Relaxed structures from a DFT study of one Al atom on free-standing monolayer 1H-WSe2 with O in place of one Se of the upper face

They can include metastable forms and reference structures, such as a clean host or a free molecule. Learned potentials proposed many of the starting structures, and made any amorphous part.

A slab (AlOSe53W27, net moment 1 μB), relaxed in r2SCAN+rVV10:
82
Lattice="14.8463 8.5715 0 -14.8463 8.5715 0 0 0 17" pbc="T T F"
Se -0.001 0.005 6.196
Se -1.664 2.859 6.339
Se 1.662 2.859 6.338
Se -11.544 8.592 6.337
Se 11.541 8.592 6.338
Se -1.649 14.28 6.346
Se 1.646 14.281 6.346
Se -4.956 2.87 6.378
Se 4.953 2.87 6.379
Se -9.898 5.721 6.374
Se -6.6 5.724 6.388
Se -3.303 5.718 6.384
Se -0.001 5.724 6.369
Se 3.301 5.718 6.384
Se 6.598 5.724 6.388
Se 9.895 5.721 6.374
Se -8.25 8.583 6.387
Se -4.95 8.579 6.393
Se -1.653 8.576 6.389
Se 1.651 8.576 6.389
Se 4.947 8.579 6.393
Se 8.248 8.583 6.387
Se -6.598 11.435 6.389
Se -3.294 11.434 6.388
Se -0.001 11.424 6.373
Se 3.291 11.434 6.387
Se 6.596 11.435 6.389
W -1.6 0.926 7.946
W 1.598 0.926 7.946
W -0.001 15.309 7.941
W -3.291 3.8 8.035
W 0 3.791 8.006
W 3.287 3.8 8.035
W -11.563 6.699 8.013
W -8.258 6.675 8.046
W -1.65 6.662 8.044
W 1.647 6.661 8.044
W 8.256 6.675 8.046
W 11.561 6.698 8.013
W -9.921 9.535 8.035
W 9.918 9.536 8.036
W -4.944 12.394 8.046
W -1.628 12.393 8.035
W 1.627 12.393 8.034
W 4.941 12.393 8.046
W -6.6 3.818 8.05
W 6.598 3.818 8.05
W -4.948 6.67 8.054
W 4.946 6.67 8.054
W -6.602 9.533 8.054
W -3.298 9.532 8.055
W -0.001 9.531 8.051
W 3.296 9.532 8.055
W 6.599 9.533 8.054
O -0.001 0.006 9.034
Se -1.615 2.793 9.665
Se 1.613 2.793 9.665
Se -4.939 2.862 9.705
Se 4.937 2.861 9.704
Se -9.924 5.738 9.695
Se -6.606 5.724 9.713
Se -3.291 5.7 9.708
Se -0.001 5.686 9.693
Se 3.289 5.7 9.708
Se 6.604 5.724 9.714
Se 9.922 5.738 9.695
Se -11.621 8.589 9.678
Se -8.27 8.583 9.707
Se -4.95 8.578 9.718
Se -1.649 8.567 9.713
Se 1.647 8.567 9.712
Se 4.948 8.578 9.718
Se 8.268 8.583 9.706
Se 11.618 8.589 9.678
Se -6.596 11.441 9.714
Se -0.001 11.44 9.713
Se 6.593 11.441 9.714
Se -3.284 11.451 9.707
Se 3.282 11.452 9.707
Se -1.622 14.357 9.678
Se 1.619 14.357 9.678
Al -0.003 16.618 10.804

A slab (AlOSe53W27, net moment 1 μB), relaxed in r2SCAN+rVV10:
82
Lattice="14.8463 8.5715 0 -14.8463 8.5715 0 0 0 17" pbc="T T F"
Se -0.006 0.021 6.197
Se -1.67 2.874 6.336
Se 1.654 2.88 6.347
Se -11.545 8.6 6.347
Se 11.538 8.606 6.337
Se -1.645 14.296 6.337
Se 1.634 14.295 6.336
Se -4.963 2.879 6.378
Se 4.952 2.882 6.372
Se -9.904 5.733 6.372
Se -6.605 5.735 6.387
Se -3.31 5.73 6.386
Se -0.007 5.734 6.372
Se 3.297 5.729 6.386
Se 6.593 5.737 6.387
Se 9.888 5.733 6.367
Se -8.257 8.598 6.386
Se -4.956 8.591 6.391
Se -1.658 8.589 6.387
Se 1.644 8.59 6.388
Se 4.942 8.591 6.391
Se 8.242 8.596 6.381
Se -6.602 11.448 6.387
Se -3.302 11.447 6.382
Se -0.009 11.441 6.377
Se 3.287 11.447 6.385
Se 6.588 11.448 6.387
W -1.604 0.945 7.946
W 1.587 0.94 7.942
W -0.003 15.317 7.945
W -6.608 3.829 8.049
W -3.298 3.808 8.034
W -0.021 3.804 8.012
W 3.3 3.808 8.034
W 6.592 3.83 8.049
W -11.583 6.687 8.012
W -8.262 6.689 8.045
W -1.653 6.677 8.044
W 1.641 6.679 8.045
W 8.252 6.692 8.042
W 11.562 6.699 8.005
W -0.008 9.542 8.049
W 9.91 9.543 8.033
W -9.919 9.561 8.034
W -4.946 12.407 8.042
W -1.647 12.417 8.033
W 1.628 12.418 8.035
W 4.936 12.408 8.044
W -4.956 6.683 8.052
W 4.942 6.684 8.053
W -6.607 9.545 8.053
W -3.304 9.547 8.052
W 3.289 9.544 8.052
W 6.595 9.544 8.052
O -0.008 0.019 9.034
Se -1.629 2.809 9.678
Se 1.603 2.821 9.677
Se -4.948 2.868 9.703
Se 4.939 2.875 9.712
Se -9.931 5.748 9.694
Se -6.612 5.735 9.712
Se -3.299 5.714 9.705
Se -0.009 5.704 9.694
Se 3.287 5.713 9.705
Se 6.602 5.738 9.71
Se 9.92 5.751 9.691
Se -11.622 8.584 9.677
Se -8.276 8.597 9.705
Se -4.956 8.591 9.716
Se -1.656 8.584 9.712
Se 1.64 8.585 9.712
Se 4.942 8.591 9.716
Se 8.263 8.594 9.706
Se 11.618 8.595 9.664
Se -6.596 11.456 9.71
Se -3.293 11.466 9.706
Se -0.01 11.459 9.703
Se 3.278 11.464 9.705
Se 6.586 11.453 9.712
Se -1.614 14.371 9.664
Se 1.598 14.363 9.677
Al 0.45 0.283 10.803

A slab (AlOSe53W27, net moment 1 μB), relaxed in r2SCAN+rVV10:
82
Lattice="14.8463 8.5715 0 -14.8463 8.5715 0 0 0 17" pbc="T T F"
Al -0.001 15.074 5.843
Se -0.001 0.079 7.49
Se -11.527 8.606 7.742
Se 11.524 8.606 7.742
Se -4.965 2.869 7.81
Se -1.675 2.868 7.759
Se 1.673 2.868 7.759
Se 4.963 2.869 7.81
Se -9.881 5.714 7.796
Se -6.598 5.716 7.828
Se -3.307 5.714 7.818
Se -0.001 5.721 7.799
Se 3.305 5.714 7.818
Se 6.596 5.716 7.828
Se 9.879 5.714 7.796
Se -8.241 8.577 7.818
Se -4.952 8.565 7.833
Se -1.658 8.556 7.825
Se 1.656 8.556 7.825
Se 4.95 8.565 7.833
Se 8.239 8.577 7.818
Se -6.598 11.426 7.826
Se -3.308 11.408 7.807
Se -0.001 11.381 7.78
Se 3.306 11.408 7.807
Se 6.596 11.426 7.826
Se -1.682 14.245 7.755
Se 1.68 14.245 7.756
W -13.277 9.472 9.34
W 13.275 9.472 9.34
W -0.001 15.378 9.302
W -0.001 3.784 9.425
W -11.553 6.71 9.416
W 11.551 6.71 9.416
W -1.628 12.35 9.447
W 1.626 12.35 9.447
W -6.603 3.811 9.488
W -3.296 3.795 9.464
W 3.294 3.795 9.464
W 6.601 3.811 9.488
W -1.651 6.648 9.481
W 1.649 6.648 9.481
W -8.258 6.671 9.48
W -4.947 6.66 9.495
W 4.945 6.66 9.495
W 8.256 6.671 9.48
W -9.916 9.529 9.46
W -6.601 9.524 9.493
W -3.3 9.524 9.489
W -0.001 9.515 9.478
W 3.298 9.524 9.489
W 6.599 9.524 9.493
W 9.914 9.529 9.46
W -4.936 12.388 9.473
W 4.934 12.388 9.473
O -0.001 0.004 10.332
Se -1.577 14.366 11.025
Se 1.576 14.366 11.025
Se -4.936 2.848 11.137
Se -1.612 2.759 11.072
Se 1.609 2.759 11.072
Se 4.934 2.848 11.137
Se -9.945 5.742 11.118
Se -3.29 5.685 11.148
Se -0.001 5.665 11.126
Se 3.288 5.685 11.148
Se 9.943 5.742 11.118
Se -11.652 8.588 11.077
Se -8.277 8.576 11.143
Se -1.647 8.557 11.146
Se 1.645 8.557 11.146
Se 8.275 8.576 11.143
Se 11.65 8.588 11.077
Se -6.587 11.438 11.148
Se -3.278 11.449 11.137
Se -0.001 11.435 11.134
Se 3.276 11.449 11.137
Se 6.585 11.438 11.148
Se -6.611 5.716 11.153
Se 6.609 5.716 11.153
Se -4.949 8.57 11.157
Se 4.947 8.57 11.157

A slab (AlOSe53W27, net moment 1 μB), relaxed in r2SCAN+rVV10:
82
Lattice="14.8463 8.5715 0 -14.8463 8.5715 0 0 0 17" pbc="T T F"
Al 1.768 1.022 5.843
Se 14.754 8.519 7.49
Se -1.713 2.846 7.742
Se 1.608 14.238 7.742
Se 1.646 2.892 7.756
Se 4.967 2.869 7.779
Se -6.62 5.705 7.826
Se -3.331 5.706 7.818
Se -0.032 5.717 7.795
Se 3.29 5.72 7.806
Se 6.585 5.716 7.824
Se 9.869 5.699 7.799
Se -11.52 8.553 7.756
Se -8.249 8.562 7.806
Se -4.965 8.56 7.833
Se -1.675 8.559 7.827
Se 1.63 8.559 7.826
Se 4.93 8.564 7.833
Se 8.222 8.565 7.818
Se 11.502 8.574 7.759
Se -6.605 11.418 7.824
Se -3.319 11.411 7.818
Se -0.026 11.397 7.809
Se 3.276 11.407 7.818
Se 6.574 11.414 7.827
Se 9.857 11.424 7.81
Se -1.671 14.247 7.759
Se 4.934 14.258 7.795
W 1.504 0.869 9.302
W 13.257 9.468 9.339
W -0.019 15.32 9.339
W -0.058 3.771 9.415
W 3.316 3.794 9.447
W 11.545 6.667 9.424
W -9.904 9.548 9.447
W 3.236 15.209 9.415
W -3.318 3.779 9.46
W 6.583 3.802 9.478
W -1.672 6.644 9.479
W 1.628 6.638 9.473
W -8.284 6.663 9.473
W -4.971 6.652 9.492
W 4.926 6.654 9.489
W 8.241 6.665 9.48
W -6.621 9.511 9.489
W -3.317 9.517 9.495
W -0.022 9.508 9.488
W 3.275 9.513 9.492
W 6.583 9.513 9.495
W 9.889 9.515 9.464
W -4.955 12.378 9.48
W -1.662 12.379 9.463
W 1.613 12.381 9.46
W 4.917 12.374 9.479
W 8.222 12.371 9.488
O 14.818 8.556 10.333
Se 1.594 2.741 11.025
Se -11.676 8.583 11.024
Se -1.635 2.747 11.076
Se 4.921 2.842 11.133
Se -0.024 5.648 11.117
Se -6.636 5.708 11.147
Se -3.312 5.675 11.142
Se 3.27 5.673 11.137
Se 6.59 5.707 11.145
Se 9.917 5.726 11.125
Se 1.625 8.544 11.147
Se -8.299 8.568 11.137
Se 8.255 8.565 11.147
Se 11.628 8.574 11.072
Se -6.61 11.426 11.145
Se -3.302 11.44 11.147
Se -0.022 11.433 11.136
Se 3.258 11.438 11.142
Se 9.889 11.409 11.137
Se 4.878 14.3 11.117
Se -1.608 14.356 11.071
Se 1.56 14.355 11.076
Se -1.668 8.548 11.152
Se -4.971 8.561 11.157
Se 4.927 8.559 11.157
Se 6.568 11.426 11.152

A slab (AlOSe53W27, net moment 1 μB), relaxed in r2SCAN+rVV10:
82
Lattice="14.8463 8.5715 0 -14.8463 8.5715 0 0 0 17" pbc="T T F"
Al -0.001 3.79 5.887
Se -0.001 17.08 7.485
Se -1.716 2.795 7.704
Se 1.714 2.795 7.704
Se -3.331 5.706 7.746
Se 3.329 5.706 7.747
Se -0.001 5.758 7.726
Se -11.543 8.544 7.718
Se 11.54 8.544 7.718
Se -1.645 14.239 7.723
Se 1.642 14.239 7.723
Se -6.613 5.697 7.785
Se 6.611 5.697 7.785
Se -8.253 8.552 7.779
Se -4.961 8.558 7.789
Se -1.665 8.562 7.775
Se 1.663 8.562 7.775
Se 4.959 8.558 7.789
Se 8.251 8.552 7.779
Se -9.875 11.412 7.764
Se -6.596 11.406 7.785
Se -3.303 11.407 7.776
Se -0.001 11.395 7.765
Se 3.3 11.407 7.777
Se 6.593 11.406 7.785
Se 9.872 11.412 7.764
Se -4.954 14.256 7.762
Se 4.952 14.256 7.762
W -0.001 3.772 9.333
W -13.311 9.408 9.298
W 13.308 9.408 9.298
W -0.001 15.312 9.31
W -3.309 3.798 9.406
W 3.307 3.798 9.406
W -8.268 6.649 9.441
W -4.953 6.643 9.443
W -1.681 6.635 9.416
W 1.679 6.635 9.416
W 4.951 6.643 9.443
W 8.266 6.649 9.441
W -9.929 9.504 9.42
W -3.303 9.51 9.447
W -0.001 9.497 9.435
W 3.301 9.511 9.447
W 9.927 9.504 9.42
W -8.244 12.36 9.444
W -4.943 12.365 9.443
W -1.639 12.365 9.424
W 1.637 12.365 9.424
W 4.941 12.365 9.443
W 8.242 12.36 9.444
W -3.278 15.222 9.39
W 3.276 15.222 9.39
W -6.611 9.506 9.452
W 6.609 9.506 9.452
O -0.001 17.102 10.339
Se -1.601 2.749 10.99
Se 1.599 2.749 10.99
Se -0.001 5.644 11.034
Se -11.663 8.558 11.037
Se 11.661 8.558 11.037
Se -1.591 14.335 11.039
Se 1.588 14.335 11.039
Se -6.611 5.697 11.106
Se -3.293 5.67 11.095
Se 3.291 5.67 11.095
Se 6.609 5.697 11.106
Se -1.651 8.532 11.094
Se 1.649 8.532 11.094
Se -8.287 8.557 11.101
Se -4.954 8.55 11.11
Se 4.952 8.55 11.11
Se 8.285 8.557 11.101
Se -9.923 11.404 11.087
Se -6.597 11.414 11.113
Se -3.284 11.426 11.105
Se -0.001 11.414 11.094
Se 3.281 11.426 11.105
Se 6.594 11.414 11.113
Se 9.921 11.404 11.087
Se -4.909 14.284 11.09
Se 4.907 14.284 11.09

A slab (AlOSe53W27, net moment 1 μB), relaxed in r2SCAN+rVV10:
82
Lattice="14.8463 8.5715 0 -14.8463 8.5715 0 0 0 17" pbc="T T F"
Se 0.013 0.032 5.446
Se -1.62 14.276 5.618
Se -1.671 2.849 5.706
Se 1.664 2.869 5.698
Se 4.953 2.865 5.748
Se -0.004 5.725 5.745
Se 9.905 5.727 5.717
Se 11.555 8.545 5.705
Se -11.542 8.583 5.698
Se -3.308 11.406 5.704
Se -0.019 11.431 5.735
Se 1.641 14.278 5.673
Se -6.607 5.697 5.787
Se -3.31 5.699 5.768
Se 3.301 5.727 5.77
Se 6.6 5.726 5.774
Se -8.256 8.562 5.761
Se -4.961 8.553 5.769
Se -1.656 8.566 5.765
Se 1.646 8.581 5.776
Se 4.946 8.581 5.795
Se 8.257 8.573 5.786
Se -6.607 11.423 5.76
Se 3.276 11.438 5.785
Se 6.589 11.421 5.794
Se 9.887 11.408 5.774
Se 4.943 14.277 5.757
W -0.014 15.382 7.226
W 1.555 0.906 7.28
W 13.308 9.448 7.284
W -1.718 12.437 7.339
W -3.21 15.153 7.333
W -3.293 3.776 7.419
W -0.004 3.785 7.372
W 3.29 3.795 7.407
W 6.595 3.812 7.426
W -8.271 6.665 7.436
W -4.951 6.653 7.442
W -1.655 6.653 7.425
W 1.638 6.665 7.431
W 4.949 6.667 7.448
W 8.279 6.656 7.429
W -9.923 9.528 7.404
W -6.61 9.517 7.428
W -3.308 9.535 7.418
W -0.018 9.54 7.422
W 9.947 9.495 7.425
W -4.919 12.392 7.393
W 1.59 12.432 7.407
W 4.927 12.391 7.444
W 3.249 15.251 7.37
W 3.282 9.535 7.452
W 6.604 9.519 7.459
W 8.247 12.363 7.453
O 0.006 0.003 8.296
Se -1.604 2.741 9.024
Se 1.606 2.765 9.02
Se 11.725 8.484 9.017
Se -11.66 8.585 9.018
Se 1.507 14.405 9.032
Se 4.931 2.848 9.08
Se -6.613 5.71 9.107
Se -3.29 5.681 9.095
Se -0.008 5.67 9.074
Se 3.282 5.691 9.093
Se 6.619 5.71 9.099
Se -8.283 8.579 9.089
Se -4.952 8.576 9.094
Se -1.661 8.573 9.086
Se 1.621 8.581 9.103
Se 4.94 8.574 9.117
Se 8.295 8.556 9.102
Se -6.58 11.441 9.075
Se 6.582 11.431 9.117
Se 9.928 11.391 9.1
Se -3.289 11.474 9.07
Se -0.074 11.504 9.058
Se 3.239 11.472 9.093
Se -4.854 14.28 9.061
Se 4.882 14.315 9.081
Al -1.464 14.349 9.377
Se -1.53 14.354 11.554

A slab (AlOSe53W27, net moment 1 μB), relaxed in r2SCAN+rVV10:
82
Lattice="14.8463 8.5715 0 -14.8463 8.5715 0 0 0 17" pbc="T T F"
Se 0.047 0.266 6.633
Se 1.677 3.205 6.7
Se -1.92 14.076 6.785
Se 4.919 2.848 6.911
Se -1.671 2.937 6.871
Se -3.329 5.706 6.928
Se 6.567 5.701 6.942
Se -0.039 5.846 6.883
Se 3.321 5.818 6.919
Se -11.647 8.536 6.911
Se -8.308 8.52 6.94
Se -5.026 8.507 6.941
Se 11.626 8.523 6.937
Se -1.712 8.567 6.937
Se 1.651 8.601 6.941
Se -3.426 11.304 6.919
Se -0.048 11.349 6.919
Se -6.669 11.37 6.946
Se 9.912 11.377 6.942
Se -5.059 14.211 6.913
Se 1.754 14.196 6.895
Se 5.092 14.157 6.853
Se -6.582 5.653 6.956
Se 8.283 8.534 6.957
Se 4.973 8.583 6.951
Se 3.314 11.398 6.956
Se 6.64 11.359 6.959
W 1.557 1.471 8.401
W 1.27 16.159 8.449
W -1.5 1.024 8.486
W 0.014 3.944 8.515
Al -0.401 14.395 8.526
W -3.296 3.803 8.588
W 6.539 3.787 8.6
W 3.282 3.893 8.553
W -8.246 6.601 8.614
W -4.963 6.623 8.618
W 8.218 6.621 8.614
W -1.692 6.678 8.594
W 1.632 6.706 8.588
W 4.953 6.693 8.615
W -9.97 9.513 8.57
W -6.67 9.462 8.612
W -3.395 9.451 8.614
W -0.039 9.493 8.606
W 3.315 9.515 8.623
W 6.635 9.479 8.631
W 9.965 9.475 8.604
W -1.775 12.179 8.592
W -5.022 12.317 8.606
W 1.6 12.28 8.601
W 5.005 12.335 8.624
W 8.276 12.322 8.624
W 3.557 15.004 8.582
W -3.428 15.138 8.576
O 0.13 0.412 9.501
Se -11.77 8.554 10.117
Se 4.871 2.835 10.239
Se -1.582 2.862 10.201
Se -0.029 5.769 10.249
Se 11.742 8.526 10.18
Se 1.659 14.292 10.217
Se 1.614 3.046 10.278
Se -6.585 5.66 10.287
Se -3.302 5.681 10.277
Se 6.565 5.685 10.282
Se 3.29 5.759 10.258
Se -8.349 8.539 10.26
Se -5.027 8.511 10.293
Se -1.703 8.549 10.275
Se 8.311 8.529 10.282
Se 1.636 8.574 10.274
Se 4.963 8.57 10.3
Se -3.411 11.322 10.293
Se -6.677 11.377 10.27
Se -0.056 11.361 10.281
Se 3.292 11.416 10.282
Se 6.641 11.366 10.3
Se 9.95 11.371 10.273
Se -1.867 14.118 10.331
Se -5.023 14.223 10.286
Se 5.053 14.184 10.367

A slab (AlOSe53W27, net moment 1 μB), relaxed in r2SCAN+rVV10:
82
Lattice="14.8463 8.5715 0 -14.8463 8.5715 0 0 0 17" pbc="T T F"
Al -0.347 15.012 6.288
Se -2.3 13.889 6.636
Se 0.069 0.174 6.994
Se 11.543 8.618 7.182
Se 0.02 11.387 7.221
Se -4.959 2.882 7.315
Se -1.655 2.905 7.264
Se 1.703 2.898 7.308
Se -3.308 5.721 7.347
Se 0.009 5.727 7.328
Se 9.734 5.691 7.252
Se -1.663 8.542 7.322
Se -11.499 8.621 7.317
Se 1.669 8.556 7.329
Se 8.225 8.582 7.316
Se -3.4 11.288 7.267
Se -6.649 11.396 7.342
Se 3.336 11.413 7.319
Se 1.772 14.272 7.257
Se 4.958 2.869 7.371
Se -9.854 5.73 7.35
Se -6.596 5.716 7.371
Se 3.307 5.721 7.364
Se 6.559 5.709 7.358
Se -4.982 8.537 7.366
Se -8.248 8.572 7.38
Se 4.956 8.566 7.359
Se 6.601 11.436 7.356
W -3.3 15.204 8.743
W -1.543 0.923 8.812
W -1.689 12.375 8.776
W 1.6 0.954 8.909
W 9.928 9.52 8.932
W -4.969 12.37 8.942
W 1.637 12.382 8.921
W 0.146 15.462 8.864
W -6.59 3.804 9.02
W -3.287 3.794 8.98
W 0.011 3.797 8.961
W 3.305 3.816 9.028
W 6.597 3.814 9.036
W -11.52 6.711 8.988
W -8.238 6.669 9.044
W -4.946 6.651 9.039
W -1.645 6.655 9.005
W 1.648 6.666 9.013
W 4.942 6.672 9.038
W 8.224 6.68 8.991
W -9.903 9.541 9.035
W -6.605 9.52 9.042
W -3.311 9.487 9.003
W -0.005 9.527 8.953
W 3.301 9.53 9.004
W 6.608 9.528 9.015
W 4.945 12.395 9.012
O 0.008 0.099 9.875
Se -1.56 14.366 10.34
Se 11.674 8.506 10.477
Se -0.061 11.491 10.54
Se -4.86 14.32 10.549
Se -1.611 2.742 10.585
Se 1.613 2.798 10.643
Se 8.307 8.584 10.647
Se 9.935 11.385 10.644
Se -3.251 11.48 10.568
Se 3.249 11.461 10.643
Se 1.612 14.34 10.581
Se 4.945 2.867 10.707
Se -9.919 5.731 10.684
Se -6.59 5.695 10.706
Se -3.274 5.677 10.677
Se -0.001 5.681 10.661
Se 3.284 5.718 10.7
Se 6.615 5.73 10.695
Se -11.637 8.6 10.651
Se -8.262 8.577 10.712
Se -4.939 8.568 10.702
Se -1.628 8.579 10.656
Se 1.628 8.597 10.655
Se 4.949 8.592 10.687
Se 6.595 11.432 10.681
Se -6.566 11.451 10.68

A slab (AlOSe53W27, net moment 1 μB), relaxed in r2SCAN+rVV10:
82
Lattice="14.8463 8.5715 0 -14.8463 8.5715 0 0 0 17" pbc="T T F"
Se -2.141 14.082 6.539
Se 2.142 14.079 6.535
Se 0 11.341 6.923
Se -1.68 8.532 7.048
Se 1.679 8.532 7.048
Se -3.389 11.338 7.028
Se 3.389 11.336 7.028
Se -4.945 2.858 7.127
Se -1.66 2.887 7.073
Se 1.659 2.887 7.073
Se 4.943 2.858 7.126
Se -9.805 5.721 7.095
Se -6.588 5.705 7.128
Se -3.316 5.709 7.108
Se -0.001 5.716 7.084
Se 3.315 5.708 7.108
Se 6.588 5.705 7.128
Se 9.804 5.722 7.095
Se -4.992 8.543 7.106
Se 4.991 8.542 7.106
Se -11.575 8.615 7.099
Se -8.264 8.576 7.122
Se 8.263 8.576 7.123
Se 11.572 8.616 7.1
Se -6.637 11.413 7.107
Se 6.636 11.413 7.107
Se -0.002 17.087 7.115
Al 0.002 14.42 7.166
W -1.667 12.359 8.557
W 1.666 12.358 8.556
W -1.587 1.026 8.741
W 1.583 1.026 8.74
W -3.313 9.496 8.732
W 0 9.503 8.668
W 3.312 9.495 8.733
W -4.963 12.371 8.736
W 4.962 12.371 8.736
W -3.279 15.215 8.681
W 3.277 15.213 8.679
W -6.592 3.806 8.795
W -3.287 3.816 8.781
W -0.001 3.817 8.752
W 3.285 3.816 8.781
W 6.591 3.805 8.795
W -8.23 6.674 8.792
W -4.95 6.66 8.79
W -1.652 6.666 8.751
W 1.651 6.666 8.751
W 4.949 6.66 8.79
W 8.229 6.674 8.792
W -9.922 9.523 8.783
W -6.615 9.521 8.787
W 6.614 9.521 8.787
W 9.92 9.523 8.784
W 0 15.626 9.283
O -0.001 0.364 9.901
Se 0 11.465 10.238
Se -3.246 11.444 10.335
Se 3.245 11.444 10.335
Se -3.283 5.723 10.444
Se -0.001 5.723 10.417
Se 3.282 5.723 10.444
Se -11.637 8.548 10.387
Se 11.634 8.549 10.389
Se -4.942 8.58 10.44
Se -1.628 8.592 10.386
Se 1.627 8.592 10.386
Se 4.941 8.58 10.44
Se -6.582 11.434 10.443
Se 6.58 11.434 10.444
Se -1.69 14.228 10.388
Se 1.688 14.227 10.387
Se -4.911 14.294 10.393
Se 4.909 14.294 10.392
Se -4.93 2.852 10.453
Se -1.629 2.869 10.451
Se 1.627 2.869 10.451
Se 4.928 2.851 10.452
Se -6.597 5.711 10.465
Se 6.595 5.71 10.465
Se -8.273 8.577 10.46
Se 8.271 8.577 10.46

A slab (AlOSe53W27, net moment 1 μB), relaxed in r2SCAN+rVV10:
82
Lattice="14.8463 8.5715 0 -14.8463 8.5715 0 0 0 17" pbc="T T F"
Se -0.026 0.402 6.327
Se -1.94 13.989 6.44
Se -1.727 3.008 6.744
Se 1.682 2.968 6.75
Se 11.441 8.657 6.675
Se 9.777 5.669 6.797
Se -5.001 2.902 6.853
Se 3.3 5.717 6.91
Se 6.551 5.662 6.91
Se -3.336 5.777 6.881
Se -0.014 5.789 6.854
Se 8.192 8.549 6.866
Se -5.001 8.571 6.949
Se -1.663 8.602 6.923
Se 1.657 8.583 6.927
Se 4.941 8.55 6.925
Se -3.367 11.34 6.873
Se -9.926 11.351 6.945
Se -6.655 11.383 6.939
Se 0.077 11.426 6.949
Se 6.586 11.41 6.949
Se -6.611 5.725 6.951
Se -11.592 8.447 7.008
Se -8.311 8.549 6.994
Se 3.315 11.434 7.014
Se 4.996 14.229 6.969
Se 1.607 14.34 7.295
Al -0.752 15.647 7.408
W -1.68 1.044 8.287
W 11.494 6.716 8.311
W 1.473 1.105 8.399
W -0.02 3.835 8.45
W -3.319 3.842 8.505
W 8.23 6.638 8.533
W 9.892 9.528 8.468
W -1.674 12.315 8.473
W -4.961 12.383 8.537
W 3.258 3.789 8.555
W 4.945 6.642 8.588
W -4.949 6.671 8.603
W -1.669 6.678 8.554
W 1.637 6.664 8.565
W -9.993 9.48 8.635
W -6.637 9.507 8.634
W -3.334 9.522 8.598
W 0.001 9.521 8.6
W 3.32 9.48 8.617
W 6.605 9.487 8.585
W -8.291 12.352 8.602
W 8.255 12.367 8.589
W -8.234 6.634 8.655
W 1.69 12.305 8.741
W 5.004 12.352 8.674
W 3.484 15.057 8.77
W 0.85 15.709 9.319
O -0.088 0.298 9.461
Se -1.402 14.48 9.833
Se 11.643 8.576 10.016
Se -1.647 2.812 10.092
Se -4.855 14.336 10.131
Se 1.55 2.854 10.179
Se -3.285 5.692 10.23
Se -0.026 5.682 10.189
Se 3.273 5.685 10.233
Se 6.609 5.697 10.245
Se -11.861 8.515 10.245
Se 8.308 8.542 10.193
Se -1.665 8.559 10.247
Se 9.938 11.388 10.188
Se -3.299 11.478 10.214
Se 4.873 2.832 10.266
Se -6.546 5.683 10.284
Se 1.637 8.536 10.262
Se 4.977 8.52 10.269
Se -8.308 8.567 10.306
Se -4.962 8.571 10.285
Se 3.376 11.306 10.335
Se -6.598 11.45 10.251
Se -0.085 11.417 10.269
Se 6.668 11.358 10.286
Se -9.72 5.626 10.419
Se 1.967 13.991 10.673

A slab (AlOSe53W27, net moment 1 μB), relaxed in r2SCAN+rVV10:
82
Lattice="14.8463 8.5715 0 -14.8463 8.5715 0 0 0 17" pbc="T T F"
Se -14.482 8.53 6.376
Se 11.127 8.475 6.432
Se 1.785 14.212 6.64
Se 9.715 5.612 6.67
Se -11.413 8.594 6.745
Se -1.65 14.425 6.7
Se -4.933 2.925 6.845
Se 4.933 2.878 6.843
Se -9.828 5.705 6.782
Se -6.568 5.729 6.834
Se 6.515 5.706 6.817
Se -8.215 8.575 6.814
Se -4.933 8.578 6.819
Se -1.647 8.556 6.84
Se 1.634 8.567 6.827
Se 4.908 8.564 6.83
Se 8.114 8.568 6.789
Se -6.639 11.403 6.809
Se -3.303 11.449 6.765
Se 0 11.448 6.758
Se 3.319 11.408 6.799
Se 6.604 11.432 6.823
Se 1.648 2.919 6.865
Se -3.271 5.675 6.898
Se -0.021 5.661 6.901
Se 3.267 5.715 6.867
Se -1.667 2.535 7.244
W 13.148 8.5 7.766
W 0.251 15.288 8.244
W 11.279 6.632 8.295
W 8.197 6.636 8.443
W -11.512 6.663 8.4
W -13.078 9.506 8.367
W 9.802 9.543 8.401
W -4.976 12.386 8.436
W 1.66 12.417 8.42
W -1.642 12.462 8.384
W -6.607 3.824 8.502
W 3.298 3.811 8.539
W 6.585 3.813 8.493
W -8.227 6.678 8.483
W -4.938 6.701 8.51
W -1.64 6.674 8.548
W 1.634 6.693 8.53
W 4.915 6.676 8.515
W -9.862 9.522 8.486
W -6.59 9.524 8.487
W 3.281 9.532 8.491
W 6.549 9.523 8.494
W -3.295 9.568 8.469
W -0.002 9.569 8.47
W 4.952 12.39 8.467
W -3.347 3.826 8.625
W 0.056 3.839 8.66
O -14.685 8.538 9.346
Al -0.804 1.44 9.543
Se 11.631 8.604 9.854
Se -1.617 14.484 9.888
Se -9.902 5.728 10.119
Se 9.857 5.705 10.124
Se -11.54 8.537 10.105
Se 8.231 8.553 10.116
Se -6.587 11.437 10.139
Se -3.261 11.52 10.086
Se -0.027 11.527 10.082
Se 3.275 11.467 10.123
Se 1.657 14.346 10.084
Se 1.716 2.755 10.231
Se -6.598 5.733 10.165
Se 3.286 5.729 10.198
Se 6.582 5.719 10.157
Se -3.333 5.8 10.22
Se 0.032 5.797 10.249
Se -8.231 8.571 10.162
Se -4.928 8.624 10.157
Se -1.648 8.641 10.151
Se 1.626 8.63 10.165
Se 4.919 8.588 10.176
Se -9.875 11.419 10.174
Se 6.572 11.44 10.154
Se 9.832 11.384 10.173
Se -1.727 3.195 10.624
